Relaxed crystal structures

ScI2 (P-3m1), relaxed in r2SCAN+rVV10:
{"group": "P-3m1", "cell": {"a": 4.029, "c": 7.058}, "sites": [["Sc", "1a", 0, 0, 0], ["I", "2d", "1/3", "2/3", 0.2543]]}

LaI2 (P-3m1), relaxed in r2SCAN+rVV10:
{"group": "P-3m1", "cell": {"a": 4.285, "c": 7.518}, "sites": [["La", "1a", 0, 0, 0], ["I", "2d", "1/3", "2/3", 0.2774]]}

AcI2 (P-3m1), relaxed in r2SCAN+rVV10:
{"group": "P-3m1", "cell": {"a": 4.344, "c": 7.785}, "sites": [["Ac", "1a", 0, 0, 0], ["I", "2d", "1/3", "2/3", 0.2855]]}

TlI2 (P-3m1), relaxed in r2SCAN+rVV10:
{"group": "P-3m1", "cell": {"a": 4.34, "c": 7.108}, "sites": [["Tl", "1a", 0, 0, 0], ["I", "2d", "1/3", "2/3", 0.2784]]}

LaI2 (C2/m), relaxed in r2SCAN+rVV10:
{"group": "C2/m", "cell": {"a": 17.313, "b": 4.251, "c": 7.586, "beta": 117.79}, "sites": [["La", "4i", 0.2465, 0, 0.2067], ["I", "4i", 0.1291, 0, 0.4494], ["I", "4i", 0.4021, 0, 0.0796]]}

LuI2 (P-3m1), relaxed in r2SCAN+rVV10:
{"group": "P-3m1", "cell": {"a": 4.033, "c": 7.199}, "sites": [["Lu", "1a", 0, 0, 0], ["I", "2d", "1/3", "2/3", 0.2617]]}
